Relaxed surfaces of Mn2Co3Si (P63/mmc)

Miller indices refer to the conventional cell with roughly a = 4.7 Å, c = 7.5 Å. A slab's termination, or an adsorbate's site, needn't be the most stable one. Unless it was free, the lattice is the bulk crystal's, which may come from another functional.

A (11-22) slab (36 Co, 24 Mn and 12 Si atoms, net moment 151.1 μB), relaxed in r2SCAN:
72
Lattice="8.1521 0 0 0 8.9481 0 0 0 26.2887" pbc="T T F"
Co 2.672 0.456 7.226
Mn 6.791 1.502 7.999
Mn 5.435 6.055 7.997
Si 4.112 2.097 8.06
Co 7.584 4.239 8.211
Co 3.159 4.322 8.186
Si 0.052 6.457 8.161
Co 0.778 8.722 8.151
Co 4.622 8.746 8.192
Mn 1.387 2.346 8.504
Mn 2.689 6.935 8.476
Co 5.507 3.643 9.051
Co 6.738 8.085 9.091
Mn 1.343 4.824 9.9
Mn 2.721 0.348 9.967
Co 3.389 3.004 10.148
Co 7.485 3.009 10.081
Si 4.074 5.242 10.083
Co 4.791 7.512 10.107
Si 8.144 0.726 10.154
Co 0.683 7.449 10.214
Mn 5.422 1.193 10.407
Mn 6.807 5.648 10.402
Co 1.406 2.363 11.171
Co 2.695 6.843 11.176
Mn 5.441 3.582 11.871
Mn 6.792 8.055 11.887
Co 3.393 1.79 12.114
Si 8.151 3.984 12.144
Co 0.692 6.243 12.121
Co 4.777 6.209 12.15
Co 7.456 1.742 12.164
Si 4.091 8.469 12.155
Mn 2.72 4.42 12.397
Mn 1.35 8.888 12.419
Co 5.479 1.148 13.15
Co 6.749 5.608 13.139
Mn 1.356 2.336 13.891
Mn 2.726 6.816 13.87
Co 7.451 0.547 14.139
Si 4.077 2.772 14.145
Co 4.772 5.014 14.125
Si 8.137 7.235 14.134
Co 3.384 0.513 14.168
Co 0.683 4.965 14.175
Mn 6.787 3.174 14.418
Mn 5.436 7.649 14.402
Co 2.67 4.393 15.118
Co 1.381 8.861 15.113
Mn 5.421 1.107 15.887
Mn 6.806 5.563 15.881
Co 0.687 3.752 16.141
Si 4.084 6.03 16.135
Co 3.393 8.255 16.075
Si 0.002 1.514 16.205
Co 4.743 3.747 16.207
Co 7.437 8.191 16.182
Mn 1.355 6.408 16.321
Mn 2.733 1.932 16.389
Co 6.721 3.112 17.237
Co 5.49 7.619 17.198
Mn 2.689 4.41 17.785
Mn 1.387 8.768 17.813
Si 4.024 0.299 18.128
Co 0.917 2.434 18.103
Co 4.644 2.517 18.078
Co 3.298 6.982 18.138
Co 7.606 6.958 18.097
Si 8.117 4.659 18.229
Mn 6.793 0.7 18.291
Mn 5.437 5.254 18.29
Co 1.404 6.3 19.062

A (10-10) slab (18 Co, 12 Mn and 6 Si atoms, net moment 75.1 μB), relaxed in r2SCAN with the first 12 atoms held:
36
Lattice="4.7066 0 0 0 7.6102 0 0 0 25.8103" pbc="T T F"
Si 2.353 0 11.216
Si 2.353 3.805 11.216
Co 1.145 5.708 11.914
Co 3.562 5.708 11.914
Mn 0 0.49 12.575
Co 2.353 1.903 12.612
Mn 0 3.315 12.575
Mn 2.353 4.295 13.933
Co 0 5.708 13.897
Mn 2.353 7.12 13.933
Co 1.209 1.903 14.594
Co 3.498 1.903 14.594
Si 0 3.823 7.375
Si 0 7.593 7.375
Co 1.213 5.708 7.828
Co 3.493 5.708 7.828
Mn 2.353 0.455 8.481
Co 0 1.903 8.479
Mn 2.353 3.35 8.481
Co 2.353 5.708 9.826
Mn 0 4.302 9.919
Mn 0 7.114 9.919
Co 1.144 1.903 10.484
Co 3.563 1.903 10.484
Si 0 3.816 15.248
Si 0 7.599 15.248
Co 1.204 5.708 16.038
Co 3.503 5.708 16.038
Mn 2.353 0.497 16.671
Co 0 1.903 16.674
Mn 2.353 3.309 16.671
Mn 0 4.277 17.94
Mn 0 7.138 17.94
Co 2.353 5.708 17.972
Co 1.199 1.903 18.545
Co 3.507 1.903 18.545

A (20-21) slab (36 Co, 24 Mn and 12 Si atoms, net moment 150.7 μB), relaxed in r2SCAN with the first 29 atoms held:
72
Lattice="4.7066 0 0 2.3533 15.7568 0 0 0 25.7638" pbc="T T F"
Mn 4.707 6.419 10.749
Mn 2.353 2.392 11.077
Co 3.562 15.666 11.097
Co 5.851 15.666 11.097
Co 2.353 7.774 11.15
Si 2.353 13.648 11.279
Co 4.707 3.766 11.407
Mn 4.707 9.147 11.48
Co 3.562 11.63 11.46
Co 5.851 11.63 11.46
Mn 2.353 5.12 11.808
Si 4.707 1.567 12.263
Mn 4.707 13.77 12.718
Mn 2.353 9.743 13.046
Co 1.209 7.261 13.065
Co 3.498 7.261 13.065
Co 2.353 15.125 13.119
Si 4.707 5.242 13.247
Mn 2.353 0.742 13.449
Co 1.209 3.224 13.429
Co 3.498 3.224 13.429
Co 4.707 11.117 13.376
Mn 2.353 12.472 13.777
Si 4.707 8.918 14.232
Mn 2.353 5.365 14.686
Mn 4.707 1.337 15.015
Co 3.498 14.612 15.034
Co 5.915 14.612 15.034
Co 4.707 6.719 15.087
Co 1.121 0.92 7.227
Co 3.586 0.92 7.227
Co 4.707 9.585 7.205
Mn 4.707 3.411 7.28
Si 4.707 14.598 7.342
Co 2.353 4.823 7.495
Co 3.567 12.533 7.556
Co 5.846 12.533 7.556
Mn 2.353 10.219 7.706
Mn 4.707 6.169 7.954
Si 2.353 2.579 8.284
Mn 2.353 14.803 8.684
Co 3.587 8.358 9.024
Co 5.827 8.358 9.024
Co 2.353 0.39 9.184
Mn 4.707 10.83 9.219
Si 2.353 6.383 9.315
Co 2.353 12.175 9.432
Mn 4.707 1.754 9.548
Co 1.168 4.283 9.483
Co 3.539 4.283 9.483
Mn 4.707 13.529 9.835
Si 2.353 9.928 10.336
Si 4.707 12.596 15.208
Co 2.353 2.694 15.344
Mn 2.353 8.08 15.348
Co 3.494 10.566 15.41
Co 5.919 10.566 15.41
Mn 4.707 4.084 15.678
Si 2.353 0.442 16.329
Mn 2.353 12.733 16.604
Co 1.149 6.186 17.043
Co 3.557 6.186 17.043
Mn 4.707 8.661 16.981
Co 4.707 13.951 17.068
Si 2.353 4.204 17.239
Co 1.102 2.188 17.294
Co 3.605 2.188 17.294
Co 2.353 10.098 17.339
Mn 2.353 15.439 17.313
Mn 4.707 11.446 17.583
Si 2.353 7.942 17.934
Mn 4.707 4.263 18.397

A (10-11) slab (18 Co, 12 Mn and 6 Si atoms, net moment 75.6 μB), relaxed in r2SCAN with the first 12 atoms held:
36
Lattice="4.7066 0 0 2.3533 8.6331 0 0 0 24.4605" pbc="T T F"
Mn 4.707 0.356 10.733
Co 1.145 2.778 11.28
Co 3.562 2.778 11.28
Si 2.353 4.784 11.563
Co 3.562 6.791 11.847
Co 5.851 6.791 11.847
Mn 2.353 0.579 12.394
Co 4.707 1.841 13.028
Mn 4.707 4.575 12.993
Si 2.353 8.138 13.36
Mn 2.353 3.069 13.727
Co 2.353 5.802 13.692
Mn 2.353 2.229 7.314
Co 3.559 4.674 7.755
Co 5.854 4.674 7.755
Si 4.707 6.746 7.933
Co 1.116 0.123 8.273
Co 3.591 0.123 8.273
Mn 4.707 2.488 8.85
Mn 2.353 6.539 9.308
Co 2.353 3.773 9.416
Si 2.353 1.415 9.789
Mn 4.707 5.01 10.128
Co 4.707 7.727 10.094
Mn 4.707 7.058 14.324
Co 1.209 0.851 14.882
Co 3.497 0.851 14.882
Si 4.707 2.896 15.112
Co 3.483 4.886 15.478
Co 5.93 4.886 15.478
Mn 2.353 7.258 15.994
Mn 2.353 2.675 16.505
Co 4.707 8.569 16.644
Si 4.707 6.324 16.893
Mn 4.707 1.206 17.175
Co 4.707 3.868 17.188

A (11-21) slab (30 Co, 20 Mn and 10 Si atoms, net moment 126.3 μB), relaxed in r2SCAN with the first 24 atoms held:
60
Lattice="8.1521 0 0 4.076 7.9658 0 0 0 25.1345" pbc="T T F"
Co 3.378 3.724 10.512
Co 6.757 7.698 10.543
Co 7.454 3.705 10.573
Mn 6.793 1.081 10.96
Si 4.076 1.55 11.105
Mn 1.359 2.018 11.25
Co 4.774 7.36 11.637
Co 5.472 3.367 11.667
Co 8.85 7.341 11.697
Mn 9.511 4.717 12.084
Si 4.076 5.185 12.229
Mn 6.793 5.653 12.374
Co 3.378 3.01 12.822
Co 7.454 3.029 12.761
Co 10.833 7.003 12.791
Mn 2.717 0.386 13.208
Si 8.152 0.854 13.353
Mn 5.435 1.323 13.498
Co 1.395 2.672 13.915
Co 4.774 6.646 13.946
Co 8.85 6.664 13.885
Mn 5.435 4.021 14.332
Si 8.152 4.49 14.477
Mn 2.717 4.958 14.622
Co 0.854 0.72 7.229
Co 5.438 4.637 7.229
Co 4.611 1.134 7.338
Si 4.037 6.494 7.701
Mn 9.55 6.076 7.759
Mn 6.8 7.038 7.965
Co 6.755 0.448 8.216
Co 3.463 4.317 8.297
Co 7.388 4.503 8.31
Mn 2.662 1.803 8.781
Si 8.115 2.295 8.807
Mn 5.463 2.733 9.018
Co 4.758 0.098 9.314
Co 0.688 0.066 9.423
Co 9.567 4.042 9.382
Mn 5.427 5.409 9.848
Si 8.193 5.867 10.003
Mn 10.898 6.337 10.168
Co 3.361 2.313 15.013
Co 6.746 6.294 15.004
Co 7.458 2.306 15.097
Mn 10.885 7.658 15.407
Si 4.125 0.148 15.6
Mn 1.35 0.622 15.69
Co 5.471 2.004 16.235
Co 4.78 5.892 16.216
Co 8.857 5.916 16.279
Mn 9.528 3.359 16.528
Si 4.067 3.739 16.76
Mn 6.789 4.237 16.78
Co 3.169 1.509 17.21
Co 7.633 1.607 17.184
Co 10.848 5.628 17.201
Mn 6.799 6.969 17.5
Si 4.113 7.482 17.701
Mn 9.538 7.95 17.807

A (11-23) slab (36 Co, 24 Mn and 12 Si atoms, net moment 151.1 μB), relaxed in r2SCAN with the first 29 atoms held:
72
Lattice="8.1521 0 0 4.076 10.3806 0 0 0 24.298" pbc="T T F"
Co 7.454 5.006 10.136
Co 3.378 4.963 10.183
Co 6.757 10.175 10.159
Mn 9.511 6.82 10.257
Si 4.076 7.18 10.59
Mn 6.793 7.539 10.924
Co 9.548 4.184 11.022
Co 4.774 9.396 10.998
Co 8.85 9.353 11.045
Mn 6.793 0.83 11.12
Si 4.076 1.189 11.453
Mn 1.359 1.549 11.787
Co 3.378 3.406 11.861
Co 7.454 3.362 11.908
Co 10.833 8.574 11.884
Mn 5.435 5.22 11.982
Si 8.152 5.579 12.316
Mn 2.717 5.939 12.649
Co 5.472 2.584 12.747
Co 8.85 7.796 12.724
Co 4.774 7.753 12.77
Mn 6.793 9.61 12.845
Si 4.076 9.969 13.178
Mn 9.511 10.329 13.512
Co 3.378 1.762 13.633
Co 7.454 1.805 13.586
Co 6.757 6.974 13.61
Mn 9.511 3.619 13.708
Si 4.076 3.979 14.041
Si 4.224 10.324 7.269
Mn 2.693 0.345 7.634
Co 0.913 2.234 7.668
Co 4.545 2.238 7.677
Co 9.536 7.333 7.656
Mn 6.778 3.974 7.795
Si 4.044 4.411 7.986
Co 6.747 1.392 8.327
Mn 9.532 4.744 8.386
Co 3.32 6.606 8.462
Co 7.538 6.573 8.485
Mn 5.397 8.365 8.623
Si 8.143 8.797 8.837
Mn 10.838 9.182 9.126
Co 4.786 0.637 9.236
Co 5.484 5.784 9.271
Co 0.705 0.602 9.397
Mn 2.73 2.454 9.41
Si 8.144 2.782 9.696
Mn 5.414 3.128 10.058
Co 1.416 1.008 14.435
Mn 6.786 4.303 14.38
Co 4.758 6.191 14.405
Co 8.858 6.138 14.492
Mn 10.88 8.015 14.548
Si 8.121 8.372 14.902
Mn 5.413 8.702 15.228
Co 3.398 0.228 15.393
Co 7.444 0.151 15.367
Mn 5.46 1.988 15.45
Co 2.661 5.367 15.353
Si 8.152 2.355 15.811
Mn 2.742 2.816 16.001
Co 8.75 4.581 16.139
Co 4.816 4.555 16.166
Mn 6.754 6.395 16.223
Co 9.528 9.725 16.216
Si 4.093 6.755 16.611
Mn 9.513 7.158 16.826
Mn 1.3 0.406 16.947
Co 7.315 8.915 16.942
Co 11.616 8.916 16.931
Co 6.742 3.82 16.962
